Relaxed surfaces of Pt3Au2 (R-3m)

Miller indices refer to the conventional cell with roughly a = 2.8 Å, c = 35.4 Å. A slab's termination, or an adsorbate's site, needn't be the most stable one. Unless it was free, the lattice is the bulk crystal's, which may come from another functional.

A (0001) slab (4 Au and 6 Pt atoms), relaxed in r2SCAN:
10
Lattice="2.8216 0 0 -1.4108 2.4436 0 0 0 35.1696" pbc="T T F"
Au 0 0 7.098
Pt 1.411 0.815 9.492
Pt 0 1.629 11.747
Pt 0 0 13.993
Au 1.411 0.815 16.36
Au 0 1.629 18.81
Pt 0 0 21.177
Pt 1.411 0.815 23.423
Pt 0 1.629 25.677
Au 0 0 28.072

A (01-12) slab (20 Au and 30 Pt atoms), relaxed in r2SCAN:
50
Lattice="2.8216 0 0 0 23.6271 0 0 0 25.8525" pbc="T T F"
Au 0 4.054 7.063
Au 0 15.868 7.063
Pt 1.411 1.788 7.852
Pt 1.411 13.602 7.852
Pt 0 11.373 8.275
Pt 0 23.187 8.275
Au 0 6.702 8.504
Au 0 18.515 8.504
Pt 1.411 9.104 8.613
Pt 1.411 20.918 8.613
Au 1.411 4.327 9.491
Au 1.411 16.14 9.491
Pt 0 1.87 10.23
Pt 0 13.683 10.23
Pt 1.411 11.305 10.644
Pt 1.411 23.118 10.644
Pt 0 8.933 10.968
Pt 0 20.747 10.968
Au 1.411 6.548 11.252
Au 1.411 18.361 11.252
Au 0 4.135 12.012
Au 0 15.948 12.012
Pt 1.411 1.725 12.564
Pt 1.411 13.538 12.564
Pt 0 11.14 12.926
Pt 0 22.953 12.926
Pt 1.411 8.741 13.289
Pt 1.411 20.555 13.289
Au 0 6.331 13.841
Au 0 18.145 13.841
Au 1.411 3.918 14.601
Au 1.411 15.731 14.601
Pt 0 1.533 14.884
Pt 0 13.346 14.884
Pt 1.411 10.975 15.208
Pt 1.411 22.788 15.208
Pt 0 8.596 15.623
Pt 0 20.41 15.623
Au 1.411 6.139 16.362
Au 1.411 17.953 16.362
Pt 1.411 1.362 17.239
Pt 1.411 13.175 17.239
Au 0 3.764 17.349
Au 0 15.577 17.349
Pt 0 10.906 17.577
Pt 0 22.72 17.577
Pt 1.411 8.677 18.001
Pt 1.411 20.491 18.001
Au 0 6.411 18.789
Au 0 18.225 18.789

A (01-15) slab (20 Au and 30 Pt atoms), relaxed in r2SCAN:
50
Lattice="2.8216 0 0 0 24.7785 0 0 0 23.5059" pbc="T T F"
Au 0 9.815 6.848
Au 1.411 22.204 6.848
Au 1.411 7.11 6.925
Au 0 19.499 6.925
Pt 1.411 12.284 7.214
Pt 0 24.673 7.214
Pt 1.411 2.246 7.292
Pt 0 4.595 7.284
Pt 0 14.635 7.292
Pt 1.411 16.985 7.284
Au 1.411 9.01 9.237
Au 0 21.399 9.237
Au 0 6.467 9.412
Pt 0 11.475 9.438
Au 1.411 18.856 9.412
Pt 1.411 23.864 9.438
Pt 0 1.52 9.571
Pt 1.411 3.949 9.606
Pt 1.411 13.909 9.571
Pt 0 16.338 9.606
Au 0 8.264 11.655
Pt 1.411 10.754 11.654
Au 1.411 20.654 11.655
Pt 0 23.143 11.654
Pt 1.411 0.803 11.753
Pt 0 13.192 11.753
Pt 0 3.242 11.852
Au 1.411 5.731 11.851
Pt 1.411 15.631 11.852
Au 0 18.121 11.851
Pt 0 0.087 13.935
Pt 0 10.047 13.9
Pt 1.411 12.476 13.935
Pt 1.411 22.436 13.9
Pt 1.411 2.521 14.068
Au 1.411 7.529 14.094
Pt 0 14.91 14.068
Au 0 19.918 14.094
Au 0 4.986 14.269
Au 1.411 17.375 14.269
Pt 1.411 9.4 16.221
Pt 0 11.75 16.214
Pt 0 21.79 16.221
Pt 1.411 24.139 16.214
Pt 0 1.712 16.292
Pt 1.411 14.101 16.292
Au 0 6.886 16.581
Au 1.411 19.275 16.581
Au 1.411 4.181 16.658
Au 0 16.57 16.658

A (01-18) slab (20 Au and 30 Pt atoms), relaxed in r2SCAN:
50
Lattice="2.8216 0 0 0 26.7856 0 0 0 24.4129" pbc="T T F"
Au 0 2.673 7.045
Au 0 16.066 7.045
Pt 1.411 4.943 7.696
Pt 1.411 18.336 7.696
Pt 0 7.159 8.17
Pt 0 20.552 8.17
Pt 1.411 9.409 8.546
Au 0 11.797 8.489
Pt 1.411 22.801 8.546
Au 0 25.19 8.489
Au 1.411 0.896 8.709
Au 1.411 14.289 8.709
Pt 0 3.567 9.705
Pt 0 16.96 9.705
Pt 1.411 5.993 10.279
Pt 1.411 19.386 10.279
Pt 0 8.347 10.761
Pt 0 21.74 10.761
Au 1.411 10.789 10.989
Au 0 13.287 11.044
Au 1.411 24.182 10.989
Au 0 26.679 11.044
Pt 1.411 2.288 11.592
Pt 1.411 15.68 11.592
Pt 0 4.756 12.206
Pt 0 18.148 12.206
Pt 1.411 7.224 12.821
Pt 1.411 20.617 12.821
Au 0 9.618 13.369
Au 1.411 12.115 13.423
Au 0 23.01 13.369
Au 1.411 25.508 13.423
Pt 0 1.164 13.652
Pt 0 14.557 13.652
Pt 1.411 3.519 14.134
Pt 1.411 16.911 14.134
Pt 0 5.944 14.708
Pt 0 19.337 14.708
Au 1.411 8.616 15.704
Au 1.411 22.008 15.704
Pt 1.411 0.103 15.867
Au 0 11.107 15.924
Pt 1.411 13.496 15.867
Au 0 24.5 15.924
Pt 0 2.352 16.243
Pt 0 15.745 16.243
Pt 1.411 4.568 16.716
Pt 1.411 17.961 16.716
Au 0 6.838 17.368
Au 0 20.231 17.368

A (2 0 -2 11) slab (20 Au and 30 Pt atoms), relaxed in r2SCAN:
50
Lattice="2.8216 0 0 -1.4108 25.058 0 0 0 27.6244" pbc="T T F"
Pt 1.411 5.164 7.655
Au 1.412 7.916 7.717
Pt 0 3.27 8.848
Pt -0.001 18.239 8.839
Au -0.003 20.978 8.869
Au -0.002 23.781 9.33
Pt 0.001 6.323 9.639
Au 0.002 9.281 9.744
Pt 1.411 1.422 10.093
Pt 1.409 16.374 10.106
Au 0 11.951 10.501
Pt 1.41 19.22 10.907
Pt 1.412 4.325 11.009
Au 1.409 21.969 11.169
Pt -0.002 14.538 11.393
Pt 1.413 7.231 11.705
Au 1.41 24.718 11.738
Au 1.412 9.967 12.153
Pt 0.001 2.421 12.404
Pt -0.001 17.274 12.36
Au 1.41 12.677 12.993
Pt -0.001 20.117 13.019
Pt 0.001 5.256 13.125
Au -0.001 22.871 13.515
Pt 1.409 15.355 13.751
Pt 0.002 8.097 13.874
Au 1.411 0.576 14.099
Pt 1.409 18.194 14.494
Pt 1.412 3.33 14.596
Au 0.001 10.774 14.633
Pt 1.41 21.027 15.211
Pt 1.412 6.175 15.26
Au -0.001 13.485 15.473
Pt -0.002 16.221 15.919
Au 1.411 23.787 15.876
Pt 1.412 8.913 16.232
Au 0.002 1.478 16.446
Pt -0.001 19.126 16.611
Pt 0.001 4.227 16.709
Au 1.41 11.501 17.124
Pt 0.002 7.074 17.514
Pt 0 22.027 17.522
Au 1.409 14.171 17.882
Pt 1.41 17.131 17.985
Au 0.002 24.725 18.285
Au 1.413 2.468 18.747
Pt 1.412 5.207 18.778
Pt 1.411 20.181 18.771
Au -0.001 15.539 19.907
Pt 0 18.29 19.969

A (10-11) slab (20 Au and 30 Pt atoms), relaxed in r2SCAN:
50
Lattice="2.8216 0 0 0 23.458 0 0 0 28.347" pbc="T T F"
Pt 0 1.951 7.819
Au 0 4.63 8.527
Au 1.411 16.066 8.511
Pt 1.411 23.276 8.59
Pt 0 21.141 9.336
Au 1.411 18.774 9.535
Au 0 7.264 9.709
Pt 0 13.967 9.66
Pt 1.411 2.45 10.04
Pt 1.411 11.844 10.43
Au 0 16.641 10.922
Pt 0 0.208 10.957
Au 1.411 5.037 11.001
Pt 0 9.692 11.143
Pt 1.411 21.426 11.695
Pt 1.411 14.375 12.023
Pt 0 2.761 12.312
Au 1.411 7.521 12.267
Au 0 19.132 12.298
Pt 0 12.111 12.799
Pt 1.411 0.527 13.249
Au 0 5.241 13.52
Au 1.411 16.931 13.452
Pt 1.411 9.912 13.666
Pt 0 21.709 14.005
Pt 0 14.666 14.34
Pt 1.411 3.004 14.679
Au 0 7.676 14.825
Au 1.411 19.444 14.893
Pt 1.411 12.39 15.096
Pt 0 0.806 15.546
Pt 0 10.156 16.033
Au 0 17.244 16.046
Au 1.411 5.396 16.078
Pt 1.411 22 16.322
Pt 1.411 14.949 16.65
Pt 0 3.225 17.202
Au 1.411 7.88 17.343
Pt 0 12.71 17.388
Au 0 19.734 17.423
Pt 1.411 1.073 17.915
Pt 1.411 10.467 18.304
Au 0 5.653 18.636
Pt 0 22.407 18.685
Au 1.411 17.601 18.809
Pt 0 15.233 19.009
Au 0 8.287 19.817
Pt 1.411 13.099 19.755
Au 1.411 20.308 19.836
Pt 0 10.965 20.525

A (10-14) slab (20 Au and 30 Pt atoms), relaxed in r2SCAN:
50
Lattice="2.8216 0 0 0 24.2917 0 0 0 26.4162" pbc="T T F"
Pt 0 3.868 7.642
Pt 0 16.014 7.642
Au 0 6.612 7.95
Au 0 18.758 7.95
Pt 1.411 1.862 8.696
Au 0 9.377 8.695
Pt 1.411 14.008 8.696
Au 0 21.523 8.695
Pt 0 12.011 9.719
Pt 0 24.157 9.719
Pt 1.411 4.669 9.777
Pt 1.411 16.815 9.777
Au 1.411 7.387 10.33
Au 1.411 19.533 10.33
Pt 0 2.573 10.993
Pt 0 14.719 10.993
Au 1.411 10.066 11.173
Au 1.411 22.212 11.173
Pt 0 5.351 11.966
Pt 0 17.497 11.966
Pt 1.411 0.544 12.165
Pt 1.411 12.69 12.165
Au 0 8.026 12.764
Au 0 20.172 12.764
Pt 1.411 3.277 13.208
Pt 1.411 15.423 13.208
Au 0 10.674 13.652
Au 0 22.82 13.652
Pt 1.411 6.011 14.251
Pt 1.411 18.157 14.251
Pt 0 1.204 14.451
Pt 0 13.349 14.451
Au 1.411 8.635 15.244
Au 1.411 20.781 15.244
Pt 0 3.982 15.423
Pt 0 16.127 15.423
Au 1.411 11.313 16.086
Au 1.411 23.459 16.086
Pt 1.411 1.886 16.639
Pt 1.411 14.032 16.639
Pt 0 6.69 16.697
Pt 0 18.836 16.697
Pt 1.411 4.693 17.72
Au 0 9.323 17.721
Pt 1.411 16.839 17.72
Au 0 21.469 17.721
Au 0 12.088 18.466
Au 0 24.234 18.466
Pt 0 2.687 18.775
Pt 0 14.833 18.775

A (1 0 -1 13) slab (24 Au and 36 Pt atoms), relaxed in r2SCAN:
60
Lattice="2.8216 0 0 0 31.5614 0 0 0 24.6536" pbc="T T F"
Au 1.411 10.265 7.135
Au 0 26.046 7.135
Pt 1.411 7.59 7.812
Pt 0 23.37 7.812
Pt 1.411 4.968 8.12
Pt 0 20.749 8.12
Au 0 15.22 8.177
Au 1.411 31.001 8.177
Pt 1.411 2.306 8.261
Pt 0 18.087 8.261
Au 0 12.35 8.396
Au 1.411 28.13 8.396
Pt 0 9.373 9.395
Pt 1.411 25.154 9.395
Pt 0 6.523 9.891
Pt 1.411 22.304 9.891
Au 0 0.896 10.238
Pt 0 3.742 10.157
Au 1.411 16.677 10.238
Pt 1.411 19.522 10.157
Au 1.411 13.791 10.392
Au 0 29.571 10.392
Pt 1.411 11.048 10.984
Pt 0 26.829 10.984
Pt 1.411 8.2 11.513
Pt 0 23.98 11.513
Pt 1.411 5.356 11.972
Pt 0 21.137 11.972
Au 1.411 2.557 12.276
Au 0 18.338 12.276
Au 0 15.479 12.378
Au 1.411 31.26 12.378
Pt 0 12.68 12.681
Pt 1.411 28.46 12.681
Pt 0 9.836 13.141
Pt 1.411 25.617 13.141
Pt 0 6.988 13.669
Pt 1.411 22.768 13.669
Au 0 4.246 14.262
Au 1.411 20.026 14.262
Au 0 1.359 14.416
Au 1.411 17.14 14.416
Pt 1.411 14.294 14.497
Pt 0 30.075 14.497
Pt 1.411 11.513 14.762
Pt 0 27.294 14.762
Pt 1.411 8.663 15.259
Pt 0 24.444 15.259
Au 1.411 5.687 16.258
Au 0 21.467 16.258
Pt 0 15.73 16.392
Pt 1.411 31.511 16.392
Au 1.411 2.816 16.477
Pt 0 13.068 16.533
Au 0 18.597 16.477
Pt 1.411 28.849 16.533
Pt 0 10.447 16.841
Pt 1.411 26.227 16.841
Au 0 7.771 17.519
Au 1.411 23.552 17.519

A (1 0 -1 10) slab (24 Au and 36 Pt atoms), relaxed in r2SCAN:
60
Lattice="2.8216 0 0 0 28.5133 0 0 0 26.253" pbc="T T F"
Au 1.411 1.264 7.081
Au 1.411 15.53 7.145
Pt 1.411 10.23 7.562
Pt 1.411 12.853 7.569
Pt 1.411 27.103 7.623
Au 0 3.059 8.737
Au 0 5.839 8.824
Au 0 17.311 8.802
Au 0 20.12 8.85
Pt 0 8.581 9.074
Pt 0 22.871 9.185
Pt 0 25.516 9.166
Pt 0 0.157 9.32
Pt 0 14.408 9.36
Pt 0 11.514 9.495
Au 1.411 4.274 10.905
Au 1.411 7.168 11.021
Au 1.411 18.501 10.962
Au 1.411 21.362 11.068
Pt 1.411 24.263 11.132
Pt 1.411 27.091 11.131
Pt 1.411 1.502 11.152
Pt 1.411 10.004 11.246
Pt 1.411 15.764 11.229
Pt 1.411 12.933 11.329
Au 0 5.704 13.042
Pt 0 28.476 13.04
Pt 0 2.859 13.051
Au 0 19.923 13.09
Pt 0 25.652 13.089
Au 0 8.561 13.22
Pt 0 11.404 13.208
Pt 0 14.291 13.211
Pt 0 17.113 13.158
Au 0 22.84 13.156
Pt 1.411 1.32 14.921
Pt 1.411 4.258 15.012
Pt 1.411 26.999 15.019
Pt 1.411 12.762 15.11
Pt 1.411 15.677 15.12
Pt 1.411 18.502 15.116
Au 1.411 7.096 15.24
Au 1.411 21.401 15.179
Au 1.411 24.261 15.284
Au 1.411 9.992 15.357
Pt 0 2.738 16.754
Pt 0 14.109 16.94
Pt 0 28.358 16.888
Pt 0 17.252 17.084
Pt 0 19.895 17.065
Pt 0 5.678 17.185
Au 0 8.422 17.437
Au 0 22.647 17.396
Au 0 25.458 17.439
Au 0 11.202 17.527
Pt 1.411 15.675 18.639
Pt 1.411 1.398 18.681
Pt 1.411 4.021 18.687
Au 1.411 27.234 19.103
Au 1.411 13 19.177

A (2 0 -2 23) slab (24 Au and 36 Pt atoms), relaxed in r2SCAN:
60
Lattice="2.8216 0 0 -1.4108 29.9766 0 0 0 25.405" pbc="T T F"
Au 1.41 24.429 7.024
Au 1.41 12.476 7.483
Pt 1.41 21.761 7.523
Pt 1.412 19.138 7.648
Pt 1.411 16.478 7.725
Au 1.41 9.7 7.882
Pt 1.411 7.082 8.593
Au 0 29.048 8.601
Au -0.001 26.235 8.664
Pt 1.411 4.479 8.846
Pt 1.411 1.845 8.88
Au 0 14.456 9.031
Pt -0.001 23.384 9.282
Pt 0 20.558 9.522
Pt 0.001 17.748 9.615
Au -0.001 11.485 9.733
Pt 0 8.735 10.269
Pt 0 5.955 10.677
Au 0 0.375 10.809
Au 1.41 27.532 10.775
Pt 0 3.189 10.855
Pt 1.41 24.806 11.116
Au 1.411 16.07 11.281
Pt 1.411 22.023 11.336
Au 1.41 13.254 11.448
Pt 1.411 19.177 11.465
Pt 1.411 10.385 11.981
Pt 1.411 7.539 12.39
Pt 1.411 4.71 12.743
Au 1.41 1.916 12.942
Au 0 29.047 12.895
Pt -0.001 26.248 12.997
Pt 0 23.438 13.189
Au 0 14.868 13.425
Au 0.001 17.74 13.393
Pt 0 20.632 13.356
Pt 0 12.033 13.681
Pt 0 9.147 14.059
Pt 0.001 6.267 14.506
Pt 1.41 27.707 14.926
Au -0.001 0.588 15.024
Au 0.001 3.499 14.993
Pt 1.41 24.914 14.998
Pt 1.411 22.092 15.231
Pt 1.411 13.594 15.511
Au 1.411 16.438 15.502
Au 1.412 19.283 15.495
Pt 1.411 10.789 15.715
Pt 1.412 7.915 16.131
Pt -0.001 26.325 16.872
Pt -0.001 29.011 16.897
Au 1.412 4.904 17.01
Pt 0 23.664 16.99
Au 1.41 1.969 17.115
Pt 0 14.969 17.439
Au 0.001 20.889 17.445
Pt -0.001 12.3 17.517
Au 0.001 17.865 17.619
Pt 0 9.66 17.756
Au 0.001 6.95 18.356

A (10-17) slab (20 Au and 30 Pt atoms), relaxed in r2SCAN:
50
Lattice="2.8216 0 0 0 26.032 0 0 0 25.2033" pbc="T T F"
Pt 1.411 11.007 7.609
Au 0 3.377 7.846
Pt 1.411 13.643 7.945
Au 1.411 16.406 7.887
Pt 0 0.597 7.969
Au 0 6.275 8.153
Au 1.411 19.341 8.21
Pt 0 9.06 8.737
Pt 1.411 22.119 8.877
Pt 1.411 24.761 9.237
Pt 0 11.996 9.667
Pt 1.411 1.774 9.911
Au 1.411 4.577 10.05
Pt 0 14.823 9.956
Au 0 17.577 10.099
Au 1.411 7.392 10.472
Au 0 20.364 10.541
Pt 0 23.198 11.004
Pt 1.411 10.155 11.091
Pt 0 25.971 11.449
Pt 1.411 13.07 11.688
Pt 0 2.841 11.952
Pt 1.411 15.882 12.067
Au 0 5.653 12.34
Au 1.411 18.652 12.4
Au 0 8.418 12.839
Au 1.411 21.48 12.821
Pt 0 11.231 13.228
Pt 1.411 24.249 13.153
Pt 1.411 1.026 13.528
Pt 0 14.156 13.766
Pt 1.411 3.918 14.092
Pt 0 16.934 14.215
Au 1.411 6.679 14.708
Au 0 19.768 14.68
Au 1.411 9.494 15.129
Au 0 22.555 15.123
Pt 1.411 12.295 15.269
Pt 0 25.308 15.264
Pt 0 2.102 15.55
Pt 1.411 15.368 15.978
Pt 1.411 18.011 16.341
Pt 0 5.017 16.448
Au 0 7.8 17.027
Au 1.411 20.789 17.012
Pt 0 13.477 17.207
Pt 1.411 0.455 17.276
Au 0 10.697 17.332
Au 1.411 23.726 17.335
Pt 1.411 3.09 17.611

A (02-21) slab (20 Au and 30 Pt atoms, net moment 1 μB), relaxed in r2SCAN with the first 19 atoms held:
50
Lattice="2.8216 0 0 -1.4108 23.4156 0 0 0 27.4122" pbc="T T F"
Pt 0 11.58 11.509
Au 0 18.652 11.755
Pt 1.411 2.114 11.994
Pt 1.411 9.296 12.244
Au 1.411 16.174 12.484
Pt 1.411 23.246 12.73
Au 0 6.902 12.976
Pt 0 13.779 13.215
Pt 0 20.962 13.465
Au 1.411 4.423 13.705
Pt 1.411 11.495 13.951
Au 1.411 18.567 14.197
Pt 0 2.029 14.436
Pt 0 9.211 14.686
Au 0 16.089 14.926
Pt 0 23.161 15.172
Au 1.411 6.817 15.418
Pt 1.411 13.694 15.657
Pt 1.411 20.877 15.907
Pt 1.411 1.873 7.479
Au 1.411 15.874 7.593
Pt 1.411 23.076 8.006
Pt 0 13.662 8.493
Au 1.411 4.44 8.661
Pt 0 20.913 8.682
Au 1.411 18.555 8.896
Pt 1.411 11.481 9.12
Pt 0 2.157 9.731
Pt 0 9.307 9.851
Au 0 16.32 10.008
Au 1.411 6.937 10.144
Pt 0 23.222 10.395
Pt 1.411 13.883 10.852
Pt 1.411 20.941 11.075
Au 0 4.638 11.192
Au 0 4.311 16.18
Pt 0 11.431 16.32
Au 0 18.407 16.674
Pt 1.411 1.959 16.952
Pt 1.411 9.123 17.035
Pt 1.411 23.196 17.602
Au 1.411 16.115 17.727
Au 0 6.666 17.921
Pt 0 13.747 18.031
Pt 0 21.021 18.262
Au 1.411 4.212 18.662
Pt 1.411 11.562 18.708
Au 1.411 18.783 19.101
Pt 0 9.4 19.374
Au 1.411 7.209 20.299
